Relaxed surfaces of RuB (P63/mmc)

Miller indices refer to the conventional cell with roughly a = 3.3 Å, c = 4.2 Å. A slab's termination, or an adsorbate's site, needn't be the most stable one. Unless it was free, the lattice is the bulk crystal's, which may come from another functional.

A (10-11) slab (28 B and 28 Ru atoms), relaxed in r2SCAN with the first 26 atoms held:
56
Lattice="5.2871 0 0 -2.168 6.4149 0 0 0 31.0604" pbc="T T F"
B 0.951 2.108 11.964
B -0.133 5.316 11.964
Ru 4.374 1.478 12.955
Ru 3.29 4.686 12.955
B 2.511 2.635 13.153
B 1.427 5.843 13.153
Ru 1.731 0.585 13.351
Ru 0.647 3.792 13.351
B 4.07 3.162 14.342
B 2.986 6.37 14.342
Ru 2.206 2.533 15.332
Ru 1.122 5.74 15.332
B 1.427 0.482 15.53
B 0.343 3.69 15.53
Ru -0.437 1.639 15.728
Ru -1.521 4.847 15.728
B 2.986 1.009 16.719
B 1.902 4.217 16.719
Ru 1.122 0.379 17.709
Ru 0.038 3.587 17.709
B 4.546 1.536 17.907
B 3.462 4.744 17.907
Ru 2.682 2.693 18.105
Ru 1.598 5.901 18.105
B 0.818 2.063 19.096
B -0.266 5.271 19.096
B 5.21 0.016 7.738
Ru 2.171 2.553 8.141
Ru 1.234 5.746 8.209
B 1.435 0.509 8.376
B 0.47 3.709 8.437
Ru -1.383 4.754 8.588
Ru -0.427 1.791 8.775
B 2.825 0.962 9.395
B 1.94 4.22 9.534
Ru 1.174 0.322 10.573
Ru 0.179 3.678 10.651
B 3.428 4.73 10.661
Ru 2.834 2.618 10.823
B -0.461 1.618 10.885
Ru 1.674 6.006 10.937
Ru 3.214 4.581 20.123
Ru 4.222 1.554 20.238
B 2.23 2.554 20.175
Ru 1.59 0.494 20.409
B 1.46 5.857 20.399
Ru 0.596 3.85 20.487
B 2.948 6.367 21.526
B -1.056 3.209 21.666
Ru 2.196 2.381 22.286
Ru 0.984 5.833 22.472
B 1.299 0.463 22.623
B 0.334 3.663 22.685
Ru -0.402 1.619 22.919
Ru -1.633 4.84 22.851
B 1.846 4.156 23.322

A (10-11) slab (14 B and 14 Ru atoms), relaxed in r2SCAN with the first 12 atoms held:
28
Lattice="3.3857 0 0 1.6928 5.0088 0 0 0 30.0699" pbc="T T F"
Ru 1.693 2.901 11.964
B 3.386 1.506 12.162
Ru 1.693 0.111 12.361
B 3.386 3.152 13.351
Ru 3.386 1.185 14.342
B 3.386 4.798 14.54
Ru 1.693 3.403 14.738
B 1.693 1.436 15.728
Ru 3.386 4.477 16.719
B 1.693 3.082 16.917
Ru 3.386 1.687 17.115
B 1.693 4.728 18.105
Ru 3.386 1.406 7.292
B 1.693 0.01 7.492
Ru 1.693 3.717 7.668
B 1.693 1.548 8.572
Ru 3.386 4.565 9.646
B 1.693 3.172 9.717
Ru 3.386 1.799 9.971
B 1.693 4.899 11.025
B 3.386 1.306 19.204
Ru 1.693 2.736 19.191
Ru 3.386 4.99 19.46
B 3.386 3.279 20.652
Ru 3.386 1.193 21.382
B 3.386 4.811 21.683
Ru 1.693 3.394 21.943
B 1.693 1.435 22.445

A (10-12) slab (14 B and 14 Ru atoms), relaxed in r2SCAN with the first 12 atoms held:
28
Lattice="3.3857 0 0 0 7.133 0 0 0 24.9921" pbc="T T F"
Ru 1.693 2.086 10.549
B 0 3.468 10.827
B 1.693 7.034 10.827
Ru 1.693 4.849 11.105
Ru 0 6.809 12.218
B 1.693 1.057 12.496
B 0 4.624 12.496
Ru 0 2.439 12.774
Ru 1.693 4.398 13.887
B 1.693 2.213 14.165
B 0 5.78 14.165
Ru 1.693 0.028 14.444
Ru 1.693 6.829 7.397
B 0 1.001 7.506
Ru 1.693 2.549 7.746
B 1.693 4.685 7.662
Ru 0 4.408 8.848
B 0 2.185 8.972
B 1.693 5.846 9.196
Ru 0 0.078 9.481
Ru 0 2.037 15.511
B 1.693 3.402 15.796
B 0 7.063 16.02
Ru 0 4.84 16.144
Ru 1.693 6.699 17.246
B 1.693 4.563 17.33
B 0 1.114 17.486
Ru 1.693 2.419 17.595

A (11-22) slab (18 B and 18 Ru atoms), relaxed in r2SCAN with the first 14 atoms held:
36
Lattice="5.2871 0 0 0 5.8641 0 0 0 26.122" pbc="T T F"
B 0.951 0 11.111
B 3.595 2.932 11.111
Ru 1.731 3.909 11.761
Ru 4.374 4.887 11.761
B 2.511 0 12.411
B 5.154 2.932 12.411
Ru 0.647 0.977 13.061
Ru 3.29 1.955 13.061
B 4.07 0 13.711
B 1.427 2.932 13.711
Ru 4.85 3.909 14.361
Ru 2.206 4.887 14.361
B 0.343 0 15.011
B 2.986 2.932 15.011
B 1.069 0.28 7.654
Ru 1.842 2.119 8.072
Ru 4.549 1.024 8.159
B 5.211 3.015 8.247
B 2.658 5.851 8.23
Ru 1.1 4.66 9.051
Ru 3.736 4.068 9.157
B 4.83 0.007 9.96
B 2.189 2.893 9.975
Ru 2.802 0.838 10.283
Ru 0.191 2.02 10.429
Ru 1.103 2.02 15.693
Ru 3.779 0.838 15.839
B 4.392 2.893 16.147
B 1.751 0.007 16.162
Ru 2.845 4.068 16.965
Ru 0.194 4.66 17.071
B 1.37 3.015 17.875
B 3.923 5.851 17.892
Ru 2.031 1.024 17.963
Ru 4.738 2.119 18.05
B 0.225 0.28 18.468

A (11-23) slab (40 B and 40 Ru atoms), relaxed in r2SCAN with the first 30 atoms held:
80
Lattice="7.133 0 0 2.3119 10.6916 0 0 0 24.992" pbc="T T F"
Ru 1.283 1.651 10.646
Ru 6.005 6.996 10.646
B 4.624 5.301 10.91
B 9.346 10.647 10.91
Ru 3.242 3.606 11.175
Ru 7.965 8.952 11.175
B 1.057 3.693 11.439
B 5.78 9.039 11.439
Ru 6.005 3.78 11.703
Ru 3.595 9.126 11.703
B 4.624 2.085 11.967
B 2.213 7.431 11.967
Ru 3.242 0.39 12.232
Ru 7.965 5.736 12.232
B 1.057 0.477 12.496
B 5.78 5.823 12.496
Ru 6.005 0.564 12.76
Ru 3.595 5.909 12.76
B 2.213 4.214 13.025
B 6.936 9.56 13.025
Ru 0.832 2.519 13.289
Ru 5.554 7.865 13.289
B 5.78 2.606 13.553
B 3.369 7.952 13.553
Ru 3.595 2.693 13.818
Ru 8.317 8.039 13.818
B 2.213 0.998 14.082
B 6.936 6.344 14.082
Ru 5.554 4.649 14.346
Ru 3.144 9.995 14.346
B 0.665 0.598 7.523
Ru 5.836 0.538 7.675
Ru 3.439 5.75 7.671
Ru 0.817 2.61 8.035
B 2.309 4.069 8.016
B 6.941 9.383 8.046
B 3.138 7.773 8.057
Ru 5.429 7.895 8.213
B 5.724 2.572 8.296
B 2.065 0.946 8.484
Ru 3.636 2.536 8.642
B 6.735 6.286 8.559
Ru 8.245 7.84 8.617
Ru 3.171 9.78 8.867
Ru 5.609 4.651 9.006
B 8.167 10.033 9.345
B 3.473 4.739 9.41
Ru 1.177 5.046 9.515
Ru 5.829 10.405 9.458
B 7.036 3.176 9.848
B 4.739 8.616 9.995
Ru 3.271 6.879 10.086
Ru 5.674 1.448 10.17
B 3.532 1.634 10.536
B 8.28 6.973 10.534
B 3.305 4.666 14.456
B 8.002 10.018 14.458
Ru 1.164 4.852 14.823
Ru 5.878 10.112 14.906
B 4.41 8.375 14.997
B 6.935 3.124 15.144
Ru 5.661 1.253 15.477
Ru 3.32 6.586 15.534
B 3.364 1.561 15.582
B 8.115 6.958 15.647
Ru 1.229 1.649 15.986
Ru 5.978 7.211 16.125
B 0.102 0.014 16.433
Ru 3.202 3.763 16.35
Ru 8.037 9.151 16.375
B 4.772 5.353 16.508
B 1.114 3.727 16.696
Ru 3.72 9.096 16.779
B 2.208 7.608 16.946
B 6.011 9.218 16.935
B 4.528 2.23 16.976
Ru 6.02 3.69 16.957
Ru 3.398 0.549 17.321
Ru 8.135 5.761 17.317
B 6.172 5.701 17.469
